Relaxed structures from a DFT study of the gas-phase protolysis SiH2I2 + HCOOH → SiHI2OCHO + H2

They can include metastable forms and fragments. Learned potentials proposed many of the starting structures.

A free molecule (1 C, 2 H, 2 I, 2 O and 1 Si atoms, singlet), relaxed in ωB97X-D3(BJ):
8
pbc="F F F"
O 0.63 1.762 0.425
C -0.325 1.512 -0.251
H -0.981 2.267 -0.726
O -0.751 0.263 -0.539
Si 0.01 -1.118 0.022
H -0.795 -2.211 -0.538
I 2.253 -1.258 -0.809
I -0.041 -1.217 2.415
